Relaxed structures: amorphous Ti51W22Si15Nb12 oxide

A learned potential made each cell by melting and quenching, and DFT then relaxed it at 0 K.

A cell of the glass, with its volume free (Nb4O71Si4Ti16W7), relaxed in r2SCAN+rVV10:
102
Lattice="11.0178 0 0 0 11.0178 0 0 0 11.0178" pbc="T T T"
O 8.665 4.922 0.086
O 0.834 9.801 0.075
O 6.924 7.566 0.206
O 1.804 5.934 0.321
O 10.612 1.463 0.627
Nb 9.935 3.22 0.647
Ti 7.778 6.242 1.047
O 3.029 8.12 1.332
Ti 0.031 10.841 1.28
O 8.165 2.791 1.49
Ti 6.443 3.23 1.493
O 5.718 1.447 1.57
O 4.093 10.428 1.661
O 6.513 5.202 1.838
O 9.645 9.843 1.82
W 2.005 6.725 1.917
O 0.418 7.616 1.891
O 8.901 6.882 2.236
O 10.603 3.678 2.336
O 3.679 5.641 2.414
O 1.265 0.074 2.658
W 5.186 0.2 2.766
Ti 9.912 8.341 2.781
O 5.519 7.302 2.995
O 1.311 5.363 3.064
O 5.438 3.65 3.198
O 6.181 9.814 3.336
O 1.752 2.684 3.424
W 5.148 5.456 3.425
Si 0.719 3.95 3.483
O 9.683 1.068 3.829
O 2.311 7.634 3.762
O 6.817 1.228 3.865
O 3.889 0.8 3.951
Nb 1.967 0.923 4.141
Ti 6.67 8.097 4.135
O 8.514 3.67 4.201
O 8.538 8.44 4.229
O 10.993 8.808 4.197
O 7.025 5.984 4.318
W 8.324 1.848 4.549
O 0.223 4.026 5.02
Si 7.896 4.898 5.136
O 4.502 5.516 5.135
Nb 1.719 8.28 5.307
O 1.771 10.372 5.27
Ti 9.665 8.812 5.728
O 1.114 1.648 5.82
O 5.988 8.192 5.754
O 9.101 5.618 5.894
O 6.803 4.01 5.962
O 3.472 8.806 5.963
O 10.438 10.41 6.136
O 0.08 7.495 6.159
O 5.27 1.39 6.31
O 8.274 1.491 6.324
O 2.316 6.664 6.344
O 2.624 3.934 6.403
O 8.099 9.757 6.51
Ti 0.846 3.431 6.623
Si 4.79 8.505 6.821
Ti 0.867 0.023 6.951
Nb 3.5 5.489 6.969
Ti 5.974 2.923 7.114
O 10.039 2.992 7.24
Ti 10.085 6.218 7.337
Si 4.575 0.431 7.415
O 9.187 7.901 7.435
O 5.139 9.957 7.507
O 2.945 0.522 7.57
O 0.501 4.998 7.725
O 4.647 7.223 7.823
O 4.857 4.113 7.914
O 1.092 9.487 7.888
W 9.124 1.782 8.213
O 10.574 0.735 8.33
O 7.33 2.915 8.307
W 8.287 9.447 8.301
O 1.583 2.456 8.499
O 8.935 5.341 8.492
O 7.991 0.245 8.671
O 4.848 1.396 8.757
O 6.899 8.504 8.816
O 2.873 5.292 8.861
O 0.132 6.929 9.247
W 3.015 1.729 9.306
O 6.414 5.628 9.288
Ti 7.786 4.451 9.455
Ti 0.596 8.745 9.46
O 9.695 9.299 9.464
Ti 1.113 5.394 9.578
O 9.103 2.645 9.828
Ti 4.719 4.666 9.843
O 2.362 8.346 9.802
Ti 5.633 7.496 9.943
O 3.535 3.129 10.316
O 2.689 0.389 10.416
O 4.765 9.058 10.359
O 0.176 4.121 10.538
O 4.5 6.198 10.693
O 6.061 3.631 10.773
Ti 3.142 9.407 11.015

A cell of the glass, with its volume free (Nb4O68Si5Ti15W6), relaxed in r2SCAN+rVV10:
98
Lattice="11.0669 0 0 0 11.0669 0 0 0 11.0669" pbc="T T T"
O 11.011 0.502 0.302
O 10.281 5.035 0.33
O 0.444 7.684 0.299
O 5.285 7.13 0.445
W 0.592 9.854 0.366
O 8.087 0.113 0.463
O 1.515 3.104 0.604
Si 6.531 0.112 0.932
Ti 8.587 4.302 0.864
O 6.606 4.691 1.036
O 8.997 2.595 1.204
W 5.044 5.503 1.257
Ti 6.664 8.207 1.316
Ti 9.484 0.815 1.409
O 2.845 6.45 1.603
O 5.974 9.8 1.637
O 3.488 0.714 1.7
O 10.229 9.776 1.72
O 1.72 9.153 1.945
O 6.392 1.243 2.073
W 1.076 2.918 2.32
O 8.872 5.285 2.451
O 11.029 1.571 2.612
O 6.052 6.849 2.63
W 2.034 7.537 2.702
O 8.029 8.412 2.684
O 4.543 4.737 2.871
O 0.375 4.403 2.958
O 8.64 0.234 3.117
O 2.53 2.67 3.311
O 0.478 6.871 3.281
Ti 9.266 9.608 3.331
Ti 3.538 0.967 3.456
O 6.927 3.351 3.689
Ti 6.9 1.509 3.806
Ti 10.067 5.54 3.766
O 4.227 10.35 3.937
O 3.283 7.674 3.997
O 4.908 2.003 4.117
Ti 7.028 7.062 4.146
O 0.005 9.436 4.182
O 1.91 0.447 4.399
Ti 5.098 3.908 4.468
O 8.898 6.861 4.528
O 6.51 5.465 4.861
O 6.566 0.105 5.034
O 9.639 4.214 4.962
Ti 4.203 9.041 5.048
O 6.075 8.331 5.084
O 8.305 2.037 5.183
O 8.634 9.252 5.261
W 0.912 10.427 5.421
Ti 7.585 3.896 5.501
O 3.662 4.297 5.541
O 10.51 0.535 5.561
O 2.422 9.367 5.677
O 10.887 6.143 5.9
O 6.07 3.317 6.111
Ti 9.824 7.649 6.055
Si 9.293 1.338 6.273
Nb 7.193 9.971 6.29
O 1.288 3.99 6.632
O 11.016 9.048 6.68
O 4.938 9.814 6.698
O 2.973 2.007 6.788
Si 2.879 3.646 6.774
Nb 10.541 4.386 6.807
O 8.353 0.251 7.044
O 9.98 2.537 7.114
O 8.305 4.649 7.104
O 1.318 0.003 7.385
O 8.841 7.219 7.357
Si 2.285 1.157 8.003
O 7.176 9.192 8.06
O 3.351 4.17 8.254
O 2.668 8.691 8.274
Ti 0.866 8.922 8.264
Ti 4.097 9.699 8.307
O 10.341 5.047 8.554
Nb 8.252 5.688 8.722
O 0.525 7.256 8.685
O 3.477 0.337 8.832
O 6.675 6.731 8.905
O 1.68 2.241 9.053
Si 6.626 8.319 9.31
O 5.089 8.836 9.492
O 11.017 9.586 9.748
O 9.281 6.87 9.908
Nb 2.638 3.725 9.966
O 8.097 4.447 10.081
O 1.482 5.238 10.099
W 11.013 6.31 10.276
O 3.826 2.339 10.591
O 7.386 8.515 10.733
O 5.517 0.303 10.752
Ti 3.755 0.638 10.941
O 2.232 10.378 10.892
O 4.008 4.731 11.063

A cell of the glass, with its volume free (Nb4O71Si4Ti16W7), relaxed in r2SCAN+rVV10:
102
Lattice="10.8726 0 0 0 10.8726 0 0 0 10.8726" pbc="T T T"
W 8.105 9.821 0.016
O 4.629 7.856 0.072
Ti 10.309 4.746 0.192
O 7.903 6.896 0.207
O 3.167 2.588 0.323
O 9.031 0.428 0.393
W 2.113 1.159 0.393
O 3.246 5.479 0.418
O 0.36 1.636 0.466
O 0.291 6.348 0.469
O 9.679 8.813 0.739
Nb 0.58 8.434 0.928
O 7.046 9.129 1.268
O 3.079 0.018 1.454
O 7.762 2.28 1.542
O 10.098 3.63 1.543
Ti 4.042 6.821 1.453
Ti 9.688 1.82 1.557
O 5.233 3.707 1.745
Si 7.408 6.56 1.72
O 7.61 4.956 1.762
O 2.398 7.699 1.777
O 5.87 6.972 2.116
O 1.879 2.14 2.419
O 0.958 9.793 2.405
W 6.803 3.402 2.544
O 4.385 9.191 2.787
O 1.297 4.93 2.982
O 8.172 7.336 2.953
O 0.133 7.461 2.961
Ti 6.134 8.877 3.012
W 2.63 9.868 3.144
O 9.933 1.132 3.17
O 6.715 10.557 3.344
O 3.696 6.212 3.385
W 1.947 3.391 3.631
Ti 1.886 6.757 3.587
O 8.356 3.682 3.773
O 6.224 2.173 3.87
O 6.316 4.936 3.993
O 9.395 9.572 4.029
Ti 9.628 7.775 4.078
O 3.625 3.763 4.155
O 2.571 0.28 4.332
O 2.345 8.483 4.298
Si 9.594 0.242 4.516
Si 6.677 0.754 4.548
O 6.08 8.277 4.735
Ti 4.704 5.222 4.85
O 9.472 5.884 4.849
O 1.088 2.743 5.048
O 8.195 0.812 5.147
W 8.011 4.917 5.095
O 1.531 6.252 5.302
O 5.59 0.278 5.649
O 10.795 0.359 5.595
O 7.018 6.176 6.031
O 10.106 8.006 5.992
O 4.266 6.577 6.12
Ti 1.521 1.102 6.175
O 5.147 4.054 6.224
O 3.464 1.712 6.33
O 8.21 3.622 6.334
Ti 6.16 7.884 6.469
O 7.741 8.861 6.817
O 2.485 4.336 6.896
Nb 2.447 6.56 6.925
Ti 4.378 0.038 6.971
O 2.382 10.587 7.129
Ti 3.926 3.246 7.22
O 4.91 9.065 7.267
O 2.014 8.212 7.423
W 9.341 8.363 7.592
O 1.138 2.079 7.652
O 10.201 3.963 7.772
O 5.194 1.071 8.244
Ti 1.024 3.829 8.163
Nb 8.39 3.541 8.284
O 6.96 4.635 8.278
O 1.175 5.841 8.306
O 9.113 6.786 8.319
O 10.728 9.414 8.267
O 6.254 7.274 8.546
O 7.763 1.803 8.682
O 3.468 6.561 8.848
Nb 1.746 9.719 8.912
O 3.845 3.704 9.006
Ti 4.6 7.951 9.163
O 8.397 9.132 9.276
O 3.526 9.466 9.284
Si 6.338 1.321 9.384
O 2.293 0.769 9.507
Ti 7.151 6.003 9.606
O 8.815 4.498 9.976
Ti 1.884 6.085 10.03
O 1.486 7.908 10.032
O 0.912 4.183 10.074
O 6.626 10.838 10.203
O 5.851 2.534 10.311
O 5.781 5.32 10.485
Ti 4.601 3.829 10.651
O 1.075 10.053 10.808

A cell of the glass, with its volume free (Nb2O68Si5Ti16W7), relaxed in r2SCAN+rVV10:
98
Lattice="10.95 0 0 0 10.95 0 0 0 10.95" pbc="T T T"
W 7.718 3.57 0.131
O 6.072 4.241 0.093
Ti 7.206 8.595 0.094
O 10.832 10.282 0.071
Ti 10.623 8.523 0.152
O 8.537 5.346 0.35
Nb 3.03 1.648 0.367
O 7.255 1.784 0.448
O 5.578 9.851 0.548
O 2.914 10.513 0.459
Ti 10.627 4.507 0.623
O 8.889 7.982 0.636
O 3.938 5.434 0.797
Si 4.024 9.316 0.782
O 1.282 4.193 1.296
O 9.205 3.315 1.48
O 3.514 2.867 1.665
O 0.471 8.104 1.736
O 1.435 1.268 1.769
Ti 8.403 6.378 1.926
O 6.758 7.695 1.851
Nb 2.995 4.725 2.153
O 10.328 5.829 2.2
O 3.723 8.882 2.291
Si 0.529 6.887 2.801
O 7.84 5.007 2.901
O 1.956 6.16 2.857
O 8.801 7.794 3.198
Ti 8.897 3.5 3.446
O 5.738 9.861 3.442
W 0.942 1.086 3.474
O 10.45 2.221 3.506
O 10.786 10.447 3.453
W 6.992 8.587 3.576
O 3.923 4.436 3.821
O 7.479 2.501 3.935
O 2.437 10.774 3.871
Ti 3.806 9.58 3.997
O 2.116 2.414 4.169
O 0.169 7.529 4.233
Ti 9.978 8.985 4.166
O 4.88 1.656 4.397
O 6.302 7.353 4.589
O 8.167 9.622 4.552
O 3.672 7.956 4.799
Ti 3.66 3.02 4.905
Si 6.317 2.091 4.995
O 9.408 4.39 5.005
O 0.545 0.882 5.654
O 5.746 3.356 5.894
O 4.824 9.935 5.906
O 7.02 1.054 6.027
O 10.351 9.218 6.011
Ti 4.911 7.527 6.077
O 2.302 9.687 6.35
O 4.948 5.77 6.372
Si 8.914 4.31 6.529
W 0.692 10.332 6.581
O 3.183 3.395 6.674
O 7.482 4.976 6.836
O 8.857 2.702 6.934
Si 5.907 4.608 6.949
O 6.569 8.057 6.926
O 9.125 7.001 7.222
O 3.47 0.922 7.563
W 8.047 0.967 7.606
W 4.15 10.148 7.582
O 8.23 10.145 7.583
O 10.034 4.752 7.699
O 4.017 8.136 7.651
O 0.876 2.635 7.792
O 1.134 7.083 7.87
Ti 7.924 8.248 7.949
Ti 2.628 2.51 8.124
O 0.456 10.533 8.325
O 5.475 4.29 8.464
W 10.502 6.623 8.466
Ti 10.241 2.901 8.6
O 9.527 1.192 8.691
O 5.484 10.302 8.722
O 6.802 1.383 8.769
O 2.821 9.722 8.896
O 3.401 5.97 9.181
Ti 2.868 7.735 9.224
O 9.854 8.165 9.213
O 8.247 3.483 9.428
O 7.068 7.7 9.517
O 1.827 1.275 9.843
O 3.25 3.272 9.811
Ti 4.413 4.713 9.941
Ti 1.409 10.403 10.006
O 10.839 5.851 10.103
O 1.33 8.369 10.18
O 10.74 3.247 10.257
Ti 6.371 0.424 10.465
O 7.789 10.196 10.46
O 4.722 1.268 10.742
O 3.913 8.093 10.675

A cell of the glass, with its volume free (Nb4O71Si5Ti15W7), relaxed in r2SCAN+rVV10:
102
Lattice="11.0072 0 0 0 11.0072 0 0 0 11.0072" pbc="T T T"
Ti 7.967 4.388 0.232
O 8.881 0.261 0.472
O 7.549 8.739 0.544
O 4.026 1.052 0.625
O 9.72 3.824 0.578
O 7.863 6.056 0.787
O 10.864 6.458 0.889
O 0.562 0.284 0.953
O 0.926 3.084 1.059
O 7.071 3.225 1.259
Ti 1.492 5.717 1.342
O 6.175 10.722 1.283
Ti 3.068 2.707 1.448
Ti 6.509 7.102 1.423
O 2.486 7.131 1.451
O 10.24 8.928 1.61
Ti 4.398 10.29 1.752
O 2.965 4.506 2.039
O 5.488 5.745 1.979
O 2.527 9.932 2.115
O 4.718 8.522 2.159
Si 1.446 0.142 2.321
O 4.745 2.947 2.422
W 10.568 3.653 2.464
O 2.289 1.488 2.574
Si 6.371 2.894 2.679
O 0.633 4.992 2.957
O 7.306 7.661 2.98
Ti 3.078 7.975 3.045
O 6.935 1.458 3.119
O 8.991 4.241 3.243
Ti 4.45 4.861 3.188
Nb 10.714 8.926 3.399
O 4.757 10.995 3.372
O 10.876 2.315 3.469
O 0.452 10.657 3.526
O 1.144 7.864 3.579
O 3.711 6.475 3.732
O 6.46 4.038 3.843
Si 6.194 0.363 4.055
O 7.04 10.028 4.345
Ti 7.52 8.291 4.57
O 9.367 8.503 4.625
O 3.26 8.904 4.889
O 8.82 1.159 5.047
O 3.908 4.195 4.953
Ti 8.146 4.483 4.951
O 7.574 6.19 5.301
O 5.865 1.152 5.432
O 1.319 5.383 5.577
O 5.818 7.907 5.614
O 9.798 4.673 5.813
O 3.296 1.179 6.318
O 7.797 3.175 6.335
W 2.927 4.918 6.281
Nb 4.124 8.592 6.421
O 1.728 3.191 6.451
O 3.701 6.547 6.493
Si 4.845 0.861 6.635
W 9.029 1.444 6.731
Ti 0.215 4.282 6.838
Ti 6.638 6.753 6.884
O 4.902 10.262 6.923
O 10.573 2.319 6.993
O 8.082 7.894 7.176
O 9.306 10.722 7.271
O 6.32 5.069 7.397
Ti 1.999 1.568 7.524
O 10.983 8.567 7.604
O 1.17 0.023 7.825
O 5.359 1.855 7.831
O 3.778 4.085 7.822
O 1.588 5.265 7.963
O 5.44 7.823 8.132
O 2.968 8.642 8.07
Nb 6.81 3.326 8.162
O 7.96 1.804 8.307
Nb 9.173 8.955 8.254
Ti 1.238 9.308 8.593
O 10.35 4.287 8.825
O 3.251 1.03 8.947
O 1.523 2.851 9.064
Ti 2.759 4.646 9.247
O 7.73 9.871 9.211
O 7.833 4.287 9.434
W 4.357 7.852 9.644
O 9.405 7.711 9.662
O 5.708 3.139 9.827
O 3.367 6.331 9.754
O 10.534 10.051 9.819
W 4.608 1.659 9.936
O 5.96 0.428 9.992
O 10.455 1.708 10.083
W 0.17 3.438 10.146
O 1.216 8.255 10.141
O 3.421 3.195 10.631
O 1.323 4.934 10.559
O 4.055 9.334 10.561
O 5.637 7.22 10.689
Si 10.418 0.281 10.845
Ti 10.654 7.983 10.996
W 7.353 10.377 10.959

A cell of the glass, with its volume free (Nb4O70Si5Ti16W6), relaxed in r2SCAN+rVV10:
101
Lattice="11.0355 0 0 0 11.0355 0 0 0 11.0355" pbc="T T T"
O 0.192 1.372 0.097
O 10.796 4.981 0.072
O 1.982 3.656 0.15
Si 7.536 4.652 0.205
Ti 2.014 8.298 0.28
O 5.869 1.847 0.368
O 2.777 6.367 0.395
O 8.325 0.58 0.709
O 3.081 1.14 0.704
O 8.385 3.316 0.711
O 9.21 7.912 0.708
W 1.461 5.3 0.901
O 0.488 7.117 0.962
O 5.339 9.334 1.249
O 6.995 5.436 1.513
Ti 1.416 1.671 1.605
O 10.928 2.918 1.949
O 2.463 8.916 1.859
Nb 7.181 1.697 2.026
Nb 10.028 7.723 2.442
O 1.127 0.28 2.606
O 1.634 5.172 2.631
O 6.102 0.425 2.687
O 2.506 2.664 2.79
O 6.486 3.173 2.933
O 4.333 4.92 2.903
Ti 6.132 4.944 2.998
O 10.058 5.983 3.004
Ti 5.23 9.773 3.043
O 8.704 1.52 3.112
O 0.248 8.835 3.142
Ti 1.897 9.816 3.419
Ti 10.016 2.669 3.593
O 4.582 7.914 3.643
O 3.663 10.464 3.64
Nb 2.942 4.054 3.903
O 8.85 7.925 4.012
O 6.704 9.431 4.13
O 9.11 4.01 4.329
O 7.048 5.775 4.325
Ti 8.839 5.794 4.522
O 10.778 1.718 4.89
O 1.232 4.045 4.897
O 3.198 5.906 5.033
O 2.356 8.624 5.015
Ti 8.217 9.322 5.11
O 3.921 3.146 5.203
W 3.872 7.532 5.229
O 9.654 10.386 5.335
O 1.232 10.758 5.297
Si 10.843 0.379 5.786
O 5.489 7.234 6.109
O 4.372 9.431 6.197
O 9.246 6.117 6.272
Ti 2.723 10.359 6.414
O 6.947 10.455 6.417
Si 0.921 4.066 6.455
O 8.481 1.523 6.71
O 7.98 8.298 6.703
O 3.305 0.892 6.848
O 5.803 1.795 6.805
O 10.487 3.564 6.782
Ti 4.215 2.653 6.935
Ti 5.97 8.828 6.922
O 0.933 5.659 7.003
Si 7.065 0.871 7.106
O 2.081 3.297 7.336
O 10.881 0.7 7.403
O 3.156 7.406 7.389
O 5.024 4.234 7.487
Si 8.538 6.938 7.483
Ti 9.423 2.601 7.865
O 1.718 9.855 7.921
O 8.029 3.713 8.05
O 7.16 6.29 8.028
W 1.965 6.453 8.26
Ti 6.519 4.642 8.415
O 5.666 8.756 8.619
O 7.092 0.634 8.747
O 9.543 7.279 8.709
O 2.681 5.065 9.066
Nb 0.722 10.862 9.123
O 4.004 2.548 9.212
O 1.909 1.249 9.279
Ti 1.914 3.111 9.252
O 0.111 3.281 9.272
O 0.981 7.288 9.509
O 9.788 10.284 9.47
O 9.174 1.838 9.653
O 4.724 10.815 9.895
W 8.276 0.016 10.047
O 6.342 4.292 10.203
O 3.582 8.498 10.319
O 8.539 5.631 10.433
O 7.231 9.627 10.389
W 4.382 1.356 10.539
Ti 9.93 6.755 10.472
W 5.395 8.704 10.525
O 1.127 9.774 10.587
O 5.908 7.102 10.753
Ti 10.221 2.872 10.985
